Relaxed structures from a DFT study of a Se vacancy near the interface of h-BN on monolayer WSe2

They can include metastable forms and reference structures, such as a clean host or a free molecule. Learned potentials proposed many of the starting structures, and made any amorphous part.

A periodic cell (B84N84Se31W16, charge -4), relaxed in r2SCAN+rVV10:
215
Lattice="13.1978 0 0 0 11.4296 0 0 0 16.7688" pbc="T T T"
Se 3.277 1.773 1.199
Se 10.829 0.521 1.534
Se 9.202 3.381 1.55
Se 1.082 6.154 1.539
Se 12.539 9.046 1.528
Se 0.863 0.434 1.619
Se 7.434 0.52 1.624
Se 12.7 3.345 1.565
Se 4.232 6.165 1.628
Se 7.555 6.24 1.591
Se 10.904 6.205 1.551
Se 9.227 9.099 1.58
Se 2.704 9.198 1.558
Se 5.896 9.153 1.58
Se 5.867 3.367 1.719
W 1.427 2.501 3.096
W 2.885 11.215 3.117
W 10.864 2.414 3.181
W 9.242 5.278 3.222
W 12.604 5.309 3.203
W 0.986 8.114 3.188
W 10.913 8.107 3.217
W 4.313 8.15 3.244
W 7.577 8.155 3.241
W 12.382 10.905 3.238
W 9.206 11.024 3.236
W 7.601 2.426 3.275
W 2.604 5.228 3.341
W 5.924 5.322 3.294
W 5.826 10.983 3.341
W 4.188 2.369 3.395
Se 1.027 0.546 4.718
Se 12.682 3.296 4.735
Se 2.623 9.219 4.784
Se 7.565 0.511 4.926
Se 10.853 0.557 4.894
Se 9.286 3.387 4.896
Se 10.92 6.197 4.875
Se 0.999 6.267 4.917
Se 4.266 6.278 4.944
Se 7.618 6.256 4.907
Se 12.56 9.039 4.893
Se 5.937 9.08 4.937
Se 9.257 9.098 4.874
Se 5.977 3.408 4.965
Se 4.293 0.542 5.068
Se 2.681 3.4 5.074
B 0.353 1.205 8.324
B 11.193 2.02 8.346
N 12.607 2.292 8.343
B 8.836 2.838 8.346
B 13.078 3.653 8.327
B 10.721 4.47 8.325
N 12.135 4.743 8.335
N 9.777 5.558 8.343
B 12.607 6.103 8.341
B 10.25 6.919 8.326
N 11.664 7.192 8.338
B 12.136 8.553 8.317
N 0.353 8.824 8.345
B 3.178 9.369 8.341
B 9.777 9.368 8.325
N 11.192 9.641 8.328
B 0.824 10.185 8.32
B 11.663 11.002 8.329
N 13.077 11.273 8.325
B 2.709 0.389 8.378
B 9.307 0.389 8.352
N 10.721 0.66 8.379
B 6.95 1.204 8.368
N 1.766 1.477 8.371
N 8.365 1.478 8.37
B 4.593 2.02 8.415
N 6.007 2.292 8.403
B 2.237 2.838 8.366
N 3.652 3.109 8.418
N 10.251 3.109 8.357
B 6.478 3.653 8.361
N 1.293 3.926 8.37
N 7.892 3.926 8.364
B 4.122 4.469 8.376
N 5.535 4.743 8.384
B 1.764 5.286 8.367
B 8.363 5.287 8.354
N 3.178 5.558 8.378
B 6.007 6.104 8.374
N 0.822 6.375 8.392
N 7.421 6.375 8.401
B 3.651 6.919 8.351
N 5.065 7.193 8.379
B 1.294 7.735 8.352
B 7.893 7.735 8.366
N 2.708 8.007 8.358
N 9.307 8.007 8.354
B 5.536 8.553 8.358
N 6.952 8.824 8.379
N 4.593 9.641 8.371
B 7.421 10.185 8.353
N 2.237 10.458 8.355
N 8.835 10.458 8.351
B 5.062 11.003 8.388
N 6.478 11.273 8.383
N 4.121 0.66 8.453
N 2.695 0.387 11.629
N 9.294 0.386 11.623
B 4.109 0.659 11.638
B 10.708 0.659 11.616
N 0.339 1.203 11.614
N 6.938 1.203 11.64
B 1.753 1.475 11.625
B 8.351 1.475 11.632
N 4.581 2.019 11.642
N 11.18 2.019 11.615
B 5.994 2.291 11.642
B 12.594 2.291 11.616
N 2.224 2.836 11.629
N 8.823 2.836 11.629
B 3.638 3.108 11.638
B 10.237 3.108 11.621
N 6.466 3.652 11.642
N 13.065 3.652 11.617
B 1.282 3.924 11.624
B 7.88 3.924 11.634
N 4.11 4.469 11.638
N 10.708 4.469 11.619
B 5.523 4.741 11.64
B 12.123 4.74 11.617
N 1.753 5.285 11.625
N 8.352 5.285 11.63
B 3.167 5.557 11.632
B 9.766 5.557 11.622
N 5.995 6.101 11.638
N 12.594 6.101 11.615
B 0.81 6.373 11.619
B 7.409 6.373 11.633
N 3.638 6.918 11.632
N 10.237 6.918 11.618
B 5.052 7.19 11.636
B 11.651 7.19 11.614
N 1.282 7.734 11.618
N 7.88 7.734 11.63
B 2.696 8.007 11.627
B 9.294 8.006 11.622
N 5.524 8.551 11.637
N 12.122 8.55 11.61
B 0.339 8.823 11.614
B 6.938 8.823 11.634
N 3.167 9.367 11.628
N 9.766 9.367 11.618
B 4.581 9.639 11.636
B 11.18 9.639 11.612
N 0.81 10.183 11.614
N 7.409 10.183 11.634
B 2.224 10.456 11.624
B 8.823 10.456 11.626
N 5.053 11 11.64
N 11.651 11 11.61
B 6.466 11.272 11.64
B 13.065 11.272 11.613
N 10.701 0.649 14.837
N 0.802 6.364 14.845
B 2.689 0.377 14.883
B 9.288 0.378 14.893
N 4.103 0.647 14.857
B 0.333 1.192 14.884
B 6.93 1.192 14.927
N 1.746 1.465 14.856
N 8.346 1.466 14.903
B 4.572 2.009 14.896
B 11.174 2.009 14.875
N 5.988 2.28 14.909
N 12.587 2.28 14.868
B 2.218 2.825 14.888
B 8.817 2.826 14.916
N 3.632 3.1 14.85
N 10.232 3.098 14.882
B 6.458 3.641 14.928
B 13.058 3.641 14.912
N 1.274 3.914 14.896
N 7.872 3.914 14.907
B 4.101 4.458 14.901
B 10.703 4.458 14.906
N 5.516 4.731 14.908
N 12.115 4.732 14.888
B 1.745 5.275 14.894
B 8.343 5.275 14.903
N 3.159 5.547 14.89
N 9.758 5.546 14.892
B 5.988 6.092 14.909
B 12.588 6.091 14.884
N 7.402 6.364 14.866
B 3.631 6.907 14.913
B 10.231 6.907 14.901
N 5.046 7.181 14.905
N 11.645 7.181 14.877
B 1.275 7.723 14.877
B 7.873 7.724 14.894
N 2.688 7.995 14.884
N 9.288 7.995 14.883
B 5.516 8.541 14.923
B 12.117 8.541 14.892
N 0.333 8.812 14.865
N 6.932 8.812 14.895
B 3.159 9.357 14.916
B 9.759 9.357 14.905
N 4.573 9.629 14.906
N 11.172 9.629 14.879
B 0.804 10.174 14.89
B 7.402 10.174 14.918
N 2.217 10.446 14.882
N 8.816 10.446 14.897
B 5.044 10.99 14.905
B 11.644 10.99 14.874
N 6.459 11.261 14.906
N 13.057 11.261 14.865

A periodic cell (B84N84Se31W16, charge -3, net moment 1 μB), relaxed in r2SCAN+rVV10:
215
Lattice="13.1978 0 0 0 11.4296 0 0 0 16.7688" pbc="T T T"
Se 10.71 0.538 1.539
Se 2.502 3.314 1.5
Se 9.025 3.373 1.542
Se 0.843 6.243 1.545
Se 10.713 6.237 1.539
Se 9.051 9.103 1.55
Se 12.407 9.121 1.523
Se 5.741 9.155 1.521
Se 7.271 0.492 1.63
Se 0.939 0.566 1.585
Se 12.382 3.372 1.573
Se 7.378 6.225 1.553
Se 4.098 6.262 1.598
Se 2.562 9.208 1.574
Se 5.643 3.278 1.652
W 7.408 2.426 3.246
W 10.677 2.437 3.208
W 0.9 2.502 3.249
W 2.442 5.216 3.224
W 5.743 5.277 3.235
W 9.051 5.278 3.203
W 12.371 5.301 3.203
W 7.386 8.146 3.213
W 0.843 8.17 3.196
W 10.744 8.159 3.187
W 9.061 11.005 3.211
W 12.375 11.011 3.195
W 2.693 11.136 3.227
W 3.933 2.357 3.34
W 4.195 8.211 3.252
W 5.644 10.905 3.332
Se 0.862 0.522 4.849
Se 9.079 9.095 4.849
Se 12.394 9.114 4.848
Se 7.403 0.5 4.888
Se 10.726 0.526 4.86
Se 5.722 3.365 4.893
Se 9.056 3.392 4.894
Se 12.351 3.391 4.867
Se 7.409 6.232 4.871
Se 0.823 6.27 4.86
Se 4.09 6.252 4.87
Se 10.714 6.253 4.853
Se 2.478 9.163 4.858
Se 2.453 3.425 5.01
Se 5.818 9.066 4.979
Se 4.163 0.539 5.065
B 9.354 0.374 8.346
B 0.399 1.189 8.344
B 11.24 2.006 8.347
B 8.882 2.823 8.337
N 10.297 3.095 8.344
B 13.124 3.639 8.345
B 10.768 4.455 8.326
N 12.181 4.729 8.342
B 8.409 5.272 8.35
N 9.824 5.543 8.34
B 12.654 6.089 8.34
B 10.296 6.904 8.324
N 11.711 7.178 8.33
B 1.341 7.721 8.35
N 9.354 7.992 8.345
B 12.182 8.538 8.318
N 0.399 8.81 8.338
B 9.824 9.354 8.326
N 11.238 9.627 8.332
B 0.87 10.171 8.335
N 8.882 10.443 8.345
B 11.71 10.987 8.341
N 13.123 11.258 8.349
B 2.756 0.374 8.389
N 10.768 0.646 8.373
B 6.996 1.189 8.361
N 1.813 1.462 8.379
N 8.411 1.463 8.356
B 4.64 2.005 8.403
N 6.054 2.277 8.387
N 12.653 2.277 8.355
B 2.284 2.823 8.371
N 3.698 3.095 8.394
B 6.524 3.639 8.352
N 1.339 3.912 8.379
N 7.938 3.912 8.354
B 4.168 4.455 8.362
N 5.582 4.729 8.366
B 1.811 5.272 8.368
N 3.225 5.543 8.371
B 6.054 6.089 8.361
N 0.869 6.361 8.382
N 7.468 6.361 8.387
B 3.697 6.904 8.351
N 5.112 7.178 8.364
B 7.939 7.721 8.359
N 2.755 7.993 8.362
B 5.583 8.538 8.36
N 6.998 8.809 8.374
B 3.225 9.354 8.357
N 4.639 9.627 8.385
B 7.467 10.171 8.353
N 2.283 10.444 8.369
B 5.11 10.988 8.399
N 6.524 11.258 8.386
N 4.169 0.646 8.452
N 2.749 0.375 11.65
N 9.348 0.375 11.62
B 10.762 0.647 11.616
N 0.393 1.191 11.627
N 6.992 1.191 11.642
B 1.807 1.463 11.64
B 8.406 1.463 11.628
N 11.234 2.008 11.615
B 6.049 2.28 11.646
B 12.648 2.28 11.62
N 2.278 2.824 11.64
N 8.877 2.824 11.622
B 3.692 3.096 11.646
B 10.291 3.096 11.615
N 6.52 3.64 11.637
N 13.119 3.64 11.618
B 1.336 3.913 11.627
B 7.934 3.913 11.626
N 4.164 4.457 11.639
N 10.762 4.457 11.61
B 5.578 4.729 11.636
B 12.177 4.729 11.611
N 1.807 5.273 11.624
N 8.406 5.273 11.617
B 3.221 5.545 11.632
B 9.82 5.545 11.611
N 6.049 6.09 11.63
N 12.648 6.09 11.609
B 0.864 6.362 11.617
B 7.463 6.362 11.623
N 3.692 6.906 11.631
N 10.291 6.906 11.607
B 5.106 7.178 11.633
B 11.705 7.178 11.607
N 1.336 7.723 11.619
N 7.934 7.723 11.62
B 2.75 7.995 11.63
B 9.348 7.995 11.612
N 5.578 8.539 11.637
N 12.177 8.539 11.608
B 0.393 8.811 11.617
B 6.992 8.811 11.63
N 3.221 9.355 11.639
N 9.82 9.355 11.612
B 4.635 9.627 11.645
B 11.234 9.627 11.611
N 0.864 10.172 11.625
N 7.463 10.172 11.633
B 2.278 10.444 11.639
B 8.877 10.444 11.622
N 11.705 10.988 11.613
B 6.52 11.26 11.644
B 13.12 11.26 11.622
B 4.164 0.647 11.652
N 4.635 2.008 11.655
N 5.106 10.988 11.653
N 10.764 0.641 14.839
N 0.866 6.355 14.834
N 7.464 6.355 14.844
B 2.75 0.369 14.945
B 9.351 0.369 14.887
B 0.395 1.184 14.908
B 6.993 1.183 14.933
N 1.809 1.458 14.913
N 8.408 1.457 14.903
B 4.637 2.001 14.948
B 11.236 2 14.874
N 6.051 2.272 14.926
N 12.65 2.272 14.875
B 2.28 2.818 14.92
B 8.879 2.818 14.905
N 3.695 3.089 14.912
N 10.294 3.089 14.878
B 6.521 3.633 14.922
B 13.12 3.634 14.89
N 1.336 3.906 14.878
N 7.935 3.906 14.888
B 4.164 4.45 14.918
B 10.764 4.45 14.886
N 5.579 4.723 14.909
N 12.178 4.723 14.873
B 1.807 5.266 14.877
B 8.406 5.267 14.874
N 3.221 5.537 14.887
N 9.82 5.538 14.866
B 6.05 6.083 14.893
B 12.65 6.083 14.868
B 3.693 6.898 14.905
B 10.293 6.899 14.878
N 5.108 7.172 14.894
N 11.707 7.172 14.868
B 1.338 7.715 14.876
B 7.936 7.715 14.873
N 2.751 7.986 14.888
N 9.35 7.987 14.865
B 5.579 8.532 14.916
B 12.178 8.533 14.884
N 0.395 8.804 14.876
N 6.994 8.804 14.887
B 3.221 9.348 14.926
B 9.82 9.348 14.886
N 4.635 9.62 14.917
N 11.234 9.621 14.87
B 0.866 10.165 14.908
B 7.464 10.165 14.911
N 2.279 10.438 14.916
N 8.878 10.438 14.886
B 5.107 10.98 14.945
B 11.706 10.982 14.874
N 6.521 11.252 14.917
N 13.12 11.253 14.888
N 4.165 0.64 14.959

A periodic cell (B84N84Se31W16, charge -2), relaxed in r2SCAN+rVV10:
215
Lattice="13.1978 0 0 0 11.4296 0 0 0 16.7688" pbc="T T T"
Se 3.274 1.032 1.536
Se 6.626 1.022 1.533
Se 9.972 1.025 1.532
Se 0.138 1.052 1.549
Se 8.296 3.877 1.527
Se 8.297 9.569 1.535
Se 11.626 9.572 1.55
Se 4.82 3.843 1.621
Se 11.757 3.856 1.61
Se 0.122 6.643 1.602
Se 3.261 6.648 1.611
Se 6.612 6.703 1.557
Se 9.98 6.708 1.559
Se 1.695 9.568 1.579
Se 4.971 9.566 1.553
W 4.979 0.062 3.202
W 8.3 0.059 3.182
W 11.622 0.069 3.199
W 6.634 2.922 3.197
W 9.96 2.926 3.197
W 4.954 5.79 3.245
W 8.297 5.77 3.202
W 11.635 5.792 3.249
W 0.055 8.613 3.24
W 3.336 8.618 3.242
W 6.643 8.621 3.204
W 9.954 8.628 3.204
W 1.711 0.04 3.252
W 3.112 2.841 3.272
W 0.289 2.898 3.257
W 1.683 5.737 3.378
Se 6.648 1.02 4.841
Se 9.953 1.02 4.84
Se 0.043 1.02 4.897
Se 3.364 0.996 4.918
Se 4.937 3.827 4.851
Se 11.649 3.832 4.855
Se 8.297 3.864 4.857
Se 3.359 6.746 4.945
Se 6.646 6.718 4.876
Se 9.942 6.725 4.877
Se 1.694 9.569 4.912
Se 5.006 9.592 4.871
Se 8.296 9.59 4.855
Se 11.593 9.6 4.87
Se 0.033 6.75 4.952
Se 1.707 3.895 5.069
B 9.555 0.256 8.325
N 10.969 0.527 8.341
B 7.196 1.072 8.323
N 8.611 1.344 8.326
B 4.84 1.889 8.348
B 11.44 1.889 8.339
N 6.254 2.161 8.341
B 9.082 2.705 8.336
N 10.496 2.977 8.339
B 6.726 3.522 8.348
B 10.969 4.337 8.343
B 8.612 5.153 8.345
N 10.026 5.425 8.346
B 6.255 5.97 8.341
N 7.67 6.242 8.342
B 10.497 6.787 8.343
B 8.14 7.603 8.327
N 9.554 7.876 8.343
B 5.782 8.42 8.347
N 7.197 8.691 8.329
B 10.026 9.236 8.348
B 7.669 10.052 8.322
N 9.084 10.325 8.336
N 6.726 11.14 8.333
B 2.955 0.256 8.364
N 4.37 0.527 8.365
B 0.598 1.072 8.362
N 2.012 1.345 8.379
N 12.854 2.162 8.372
B 2.483 2.706 8.394
N 3.897 2.977 8.371
B 0.128 3.522 8.395
N 1.541 3.793 8.448
N 8.14 3.793 8.367
B 4.369 4.337 8.36
N 5.784 4.611 8.358
N 12.383 4.611 8.381
B 2.013 5.153 8.404
N 3.426 5.425 8.383
B 12.854 5.971 8.372
N 1.071 6.242 8.392
B 3.897 6.786 8.359
N 5.311 7.059 8.351
N 11.91 7.059 8.367
B 1.541 7.603 8.369
N 2.955 7.876 8.377
B 12.382 8.419 8.365
N 0.598 8.691 8.366
B 3.427 9.236 8.373
N 4.84 9.508 8.383
N 11.439 9.508 8.381
B 1.07 10.052 8.359
N 2.485 10.326 8.375
B 5.312 10.868 8.354
B 11.911 10.868 8.355
N 0.127 11.14 8.363
N 2.955 0.259 11.635
N 9.554 0.259 11.607
B 4.369 0.531 11.628
B 10.968 0.531 11.617
N 0.598 1.075 11.639
N 7.197 1.075 11.609
B 2.012 1.347 11.644
B 8.611 1.347 11.608
N 4.84 1.892 11.629
N 11.439 1.892 11.625
B 6.254 2.164 11.618
B 12.854 2.164 11.639
N 9.083 2.708 11.612
B 3.898 2.98 11.642
B 10.497 2.98 11.621
N 6.726 3.524 11.617
B 8.14 3.797 11.614
N 4.369 4.341 11.64
N 10.968 4.341 11.628
B 5.783 4.613 11.627
B 12.382 4.613 11.642
N 8.611 5.157 11.614
B 3.426 5.429 11.647
B 10.025 5.429 11.62
N 6.255 5.974 11.621
N 12.853 5.974 11.643
B 1.07 6.246 11.649
B 7.668 6.246 11.614
N 3.898 6.79 11.638
N 10.497 6.79 11.62
B 5.312 7.062 11.626
B 11.911 7.062 11.63
N 1.541 7.606 11.642
N 8.14 7.606 11.61
B 2.955 7.879 11.638
B 9.554 7.879 11.612
N 5.783 8.423 11.617
N 12.382 8.423 11.627
B 0.598 8.695 11.634
B 7.197 8.695 11.61
N 3.426 9.239 11.63
N 10.025 9.239 11.61
B 4.84 9.511 11.622
B 11.44 9.511 11.618
N 1.07 10.056 11.632
N 7.669 10.056 11.605
B 2.484 10.328 11.633
B 9.083 10.328 11.606
N 5.312 10.872 11.618
N 11.911 10.872 11.62
B 0.127 11.144 11.631
B 6.726 11.144 11.61
N 2.484 2.708 11.652
N 0.127 3.524 11.65
B 1.541 3.797 11.653
N 2.013 5.157 11.656
N 8.145 3.793 14.839
N 4.846 9.507 14.845
N 11.445 9.507 14.842
B 2.961 0.255 14.907
B 9.56 0.256 14.876
N 4.376 0.527 14.887
N 10.975 0.527 14.873
B 0.603 1.071 14.92
B 7.202 1.072 14.88
N 2.017 1.343 14.918
N 8.616 1.344 14.871
B 4.846 1.888 14.905
B 11.445 1.888 14.904
N 6.26 2.161 14.877
N 12.858 2.161 14.915
B 2.489 2.704 14.946
B 9.087 2.705 14.874
N 3.903 2.975 14.924
N 10.502 2.976 14.897
B 0.132 3.521 14.942
B 6.732 3.521 14.876
B 4.375 4.336 14.932
B 10.974 4.337 14.909
N 5.79 4.61 14.895
N 12.388 4.611 14.915
B 8.617 5.153 14.874
N 3.433 5.425 14.934
N 10.031 5.425 14.886
B 6.26 5.97 14.899
B 12.86 5.97 14.926
N 1.076 6.242 14.925
N 7.675 6.242 14.878
B 3.903 6.786 14.922
B 10.502 6.786 14.897
N 5.317 7.059 14.894
N 11.915 7.059 14.9
B 1.546 7.603 14.922
B 8.146 7.603 14.886
N 2.96 7.876 14.906
N 9.559 7.876 14.875
B 5.787 8.419 14.878
B 12.387 8.419 14.889
N 0.603 8.691 14.901
N 7.202 8.691 14.877
B 3.432 9.236 14.884
B 10.031 9.236 14.864
B 1.075 10.052 14.902
B 7.674 10.052 14.876
N 2.49 10.325 14.886
N 9.089 10.325 14.86
B 5.317 10.867 14.872
B 11.917 10.867 14.873
N 0.132 11.139 14.889
N 6.731 11.14 14.868
N 1.546 3.793 14.961
B 2.018 5.153 14.952

A periodic cell (B84N84Se31W16, charge -2), relaxed in r2SCAN+rVV10:
215
Lattice="13.1978 0 0 0 11.4296 0 0 0 16.7688" pbc="T T T"
Se 10.835 0.614 1.527
Se 0.968 6.309 1.549
Se 10.837 6.307 1.535
Se 2.677 9.221 1.549
Se 5.814 9.199 1.536
Se 9.165 9.19 1.533
Se 12.512 9.192 1.532
Se 1.099 0.595 1.61
Se 7.36 0.581 1.622
Se 2.661 3.381 1.602
Se 5.799 3.386 1.612
Se 9.151 3.44 1.557
Se 12.519 3.447 1.559
Se 4.235 6.307 1.579
Se 7.51 6.303 1.553
W 0.976 2.531 3.248
W 7.493 2.528 3.246
W 10.836 2.507 3.203
W 2.595 5.35 3.24
W 5.875 5.356 3.243
W 9.183 5.359 3.204
W 12.493 5.366 3.204
W 0.964 8.236 3.199
W 7.518 8.229 3.202
W 10.839 8.227 3.182
W 9.173 11.089 3.197
W 12.501 11.093 3.196
W 4.25 8.208 3.251
W 5.653 11.008 3.272
W 2.83 11.067 3.255
W 4.22 2.474 3.378
Se 9.187 9.187 4.841
Se 12.493 9.187 4.839
Se 0.992 0.571 4.854
Se 7.477 0.565 4.851
Se 10.837 0.601 4.857
Se 5.897 3.484 4.945
Se 9.186 3.455 4.876
Se 12.48 3.463 4.877
Se 0.934 6.338 4.87
Se 4.234 6.308 4.912
Se 7.546 6.328 4.871
Se 10.835 6.329 4.855
Se 2.583 9.189 4.896
Se 5.903 9.162 4.918
Se 2.572 3.489 4.952
Se 4.247 0.631 5.068
B 9.316 0.354 8.346
B 0.361 1.169 8.344
B 11.202 1.986 8.346
N 12.616 2.257 8.349
B 8.844 2.803 8.339
N 10.259 3.075 8.342
B 13.086 3.619 8.343
B 10.73 4.435 8.327
N 12.144 4.709 8.34
B 8.372 5.252 8.348
N 9.786 5.524 8.331
B 12.616 6.069 8.345
B 10.259 6.884 8.323
N 11.673 7.158 8.333
N 9.316 7.972 8.336
B 12.145 8.518 8.324
N 0.361 8.79 8.341
B 9.786 9.334 8.323
N 11.2 9.606 8.327
B 0.832 10.151 8.339
B 7.43 10.151 8.348
N 8.844 10.423 8.339
B 11.672 10.967 8.338
N 13.086 11.238 8.342
B 2.718 0.354 8.393
N 4.131 0.626 8.448
N 10.729 0.626 8.368
B 6.959 1.17 8.36
N 1.775 1.443 8.379
N 8.373 1.443 8.355
B 4.602 1.985 8.404
N 6.016 2.257 8.385
B 2.246 2.803 8.371
N 3.66 3.075 8.392
B 6.487 3.619 8.358
N 1.302 3.892 8.368
N 7.901 3.891 8.351
B 4.131 4.435 8.368
N 5.545 4.709 8.374
B 1.773 5.252 8.367
N 3.187 5.524 8.368
B 6.016 6.069 8.37
N 0.831 6.341 8.382
N 7.43 6.341 8.384
B 3.66 6.884 8.359
N 5.074 7.158 8.371
B 1.303 7.701 8.357
B 7.902 7.701 8.355
N 2.717 7.973 8.366
B 5.545 8.518 8.362
N 6.96 8.79 8.364
B 3.188 9.334 8.363
N 4.602 9.607 8.38
N 2.246 10.424 8.37
B 5.072 10.968 8.395
N 6.487 11.238 8.374
N 9.315 0.355 11.617
B 10.729 0.627 11.614
N 0.359 1.172 11.629
N 6.958 1.172 11.64
B 1.773 1.444 11.642
B 8.372 1.444 11.626
N 11.2 1.988 11.614
B 6.016 2.26 11.646
B 12.614 2.26 11.621
N 2.245 2.804 11.643
N 8.844 2.804 11.621
B 3.659 3.076 11.649
B 10.258 3.076 11.614
N 6.487 3.621 11.638
N 13.086 3.621 11.62
B 1.302 3.893 11.63
B 7.901 3.893 11.625
N 4.13 4.437 11.642
N 10.729 4.437 11.61
B 5.544 4.709 11.637
B 12.143 4.709 11.612
N 1.774 5.253 11.627
N 8.372 5.253 11.617
B 3.188 5.526 11.634
B 9.786 5.526 11.61
N 6.016 6.07 11.63
N 12.614 6.07 11.61
B 0.831 6.342 11.618
B 7.429 6.342 11.622
N 3.659 6.886 11.632
N 10.258 6.886 11.605
B 5.073 7.159 11.633
B 11.672 7.159 11.606
N 1.302 7.703 11.62
N 7.901 7.703 11.618
B 2.716 7.975 11.631
B 9.315 7.975 11.61
N 5.544 8.519 11.635
N 12.143 8.519 11.607
B 0.359 8.791 11.617
B 6.958 8.791 11.628
N 3.188 9.336 11.639
N 9.786 9.336 11.609
B 4.602 9.608 11.643
B 11.2 9.608 11.608
N 0.831 10.152 11.626
N 7.43 10.152 11.629
B 2.245 10.424 11.639
B 8.844 10.424 11.618
N 11.672 10.968 11.612
B 6.487 11.241 11.642
B 13.086 11.241 11.622
N 2.716 0.355 11.651
B 4.13 0.627 11.653
N 4.602 1.988 11.656
N 5.073 10.968 11.652
N 10.733 0.622 14.838
N 0.835 6.336 14.841
N 7.434 6.336 14.845
B 2.72 0.35 14.945
B 9.32 0.35 14.878
B 0.365 1.166 14.91
B 6.963 1.165 14.931
N 1.778 1.439 14.919
N 8.378 1.439 14.897
B 11.205 1.981 14.872
N 6.021 2.253 14.931
N 12.619 2.254 14.884
B 2.25 2.799 14.928
B 8.848 2.799 14.899
N 3.665 3.071 14.926
N 10.263 3.071 14.878
B 6.491 3.615 14.922
B 13.09 3.615 14.898
N 1.306 3.888 14.9
N 7.905 3.888 14.893
B 4.135 4.431 14.922
B 10.734 4.431 14.886
N 5.549 4.704 14.908
N 12.147 4.705 14.878
B 1.777 5.248 14.888
B 8.376 5.248 14.876
N 3.191 5.519 14.899
N 9.79 5.519 14.874
B 6.02 6.065 14.886
B 12.62 6.065 14.866
B 3.663 6.88 14.9
B 10.262 6.88 14.876
N 5.078 7.153 14.888
N 11.677 7.154 14.863
B 1.307 7.696 14.872
B 7.905 7.696 14.87
N 2.72 7.968 14.886
N 9.32 7.968 14.866
B 5.549 8.514 14.908
B 12.148 8.514 14.877
N 0.365 8.785 14.873
N 6.964 8.785 14.887
B 3.191 9.329 14.919
B 9.79 9.33 14.88
N 4.605 9.602 14.917
N 11.204 9.602 14.871
B 0.835 10.146 14.905
B 7.434 10.146 14.905
N 2.249 10.419 14.917
N 8.848 10.419 14.88
B 5.077 10.962 14.945
B 11.676 10.963 14.873
N 6.491 11.234 14.921
N 13.09 11.235 14.896
N 4.135 0.621 14.962
B 4.607 1.982 14.951
